Relaxed structures: Cs2LiRhCl6

In Cs2LiRhCl6, every Li atom was replaced by Na or Ag. Each began in the structure of Cs2LiRhCl6, and the atoms and the lattice relaxed within its symmetry.

Cs2LiRhCl6 (P-3m1), relaxed in vdW-DF3-opt2 (Quantum ESPRESSO):
{"group": "P-3m1", "cell": {"a": 7.085, "c": 5.966}, "sites": [["Cl", "6i", 0.157, 0.3139, 0.2697], ["Cs", "2d", "1/3", "2/3", 0.7515], ["Li", "1a", 0, 0, 0], ["Rh", "1b", 0, 0, 0.5]]}

Cs2LiRhCl6 (P-3m1), relaxed in r2SCAN+D3(BJ)+SOC (our DFT code):
{"group": "P-3m1", "cell": {"a": 7.131, "c": 5.983}, "sites": [["Cl", "6i", 0.1554, 0.3107, 0.2701], ["Cs", "2d", "1/3", "2/3", 0.7528], ["Li", "1a", 0, 0, 0], ["Rh", "1b", 0, 0, 0.5]]}

Cs2LiRhCl6 (P-3m1), relaxed in optB88-vdW (CP2K):
{"group": "P-3m1", "cell": {"a": 7.157, "c": 6.004}, "sites": [["Cl", "6i", 0.1565, 0.3129, 0.2685], ["Cs", "2d", "1/3", "2/3", 0.7528], ["Li", "1a", 0, 0, 0], ["Rh", "1b", 0, 0, 0.5]]}

Cs2NaRhCl6 (P-3m1), relaxed in PBEsol (our DFT code):
{"group": "P-3m1", "cell": {"a": 7.162, "c": 6.626}, "sites": [["Cl", "6i", 0.1541, 0.3081, 0.2952], ["Cs", "2d", "1/3", "2/3", 0.7006], ["Na", "1a", 0, 0, 0], ["Rh", "1b", 0, 0, 0.5]]}

Cs2NaRhCl6 (P-3m1), relaxed in r2SCAN+D3(BJ)+SOC (our DFT code):
{"group": "P-3m1", "cell": {"a": 7.153, "c": 6.373}, "sites": [["Cl", "6i", 0.1576, 0.3152, 0.2888], ["Cs", "2d", "1/3", "2/3", 0.7392], ["Na", "1a", 0, 0, 0], ["Rh", "1b", 0, 0, 0.5]]}

Cs2AgRhCl6 (P-3m1), relaxed in PBEsol (our DFT code):
{"group": "P-3m1", "cell": {"a": 7.107, "c": 6.534}, "sites": [["Ag", "1a", 0, 0, 0], ["Cl", "6i", 0.1552, 0.3104, 0.2918], ["Cs", "2d", "1/3", "2/3", 0.7172], ["Rh", "1b", 0, 0, 0.5]]}

Cs2AgRhCl6 (P-3m1), relaxed in vdW-DF3-opt2 (Quantum ESPRESSO):
{"group": "P-3m1", "cell": {"a": 7.056, "c": 6.383}, "sites": [["Ag", "1a", 0, 0, 0], ["Cl", "6i", 0.1613, 0.3225, 0.291], ["Cs", "2d", "1/3", "2/3", 0.7534], ["Rh", "1b", 0, 0, 0.5]]}

Cs2AgRhCl6 (P-3m1), relaxed in r2SCAN+D3(BJ)+SOC (our DFT code):
{"group": "P-3m1", "cell": {"a": 7.113, "c": 6.407}, "sites": [["Ag", "1a", 0, 0, 0], ["Cl", "6i", 0.1593, 0.3185, 0.2911], ["Cs", "2d", "1/3", "2/3", 0.7499], ["Rh", "1b", 0, 0, 0.5]]}

Cs2AgRhCl6 (P-3m1), relaxed in optB88-vdW (CP2K):
{"group": "P-3m1", "cell": {"a": 7.129, "c": 6.442}, "sites": [["Ag", "1a", 0, 0, 0], ["Cl", "6i", 0.161, 0.3221, 0.2911], ["Cs", "2d", "1/3", "2/3", 0.7553], ["Rh", "1b", 0, 0, 0.5]]}
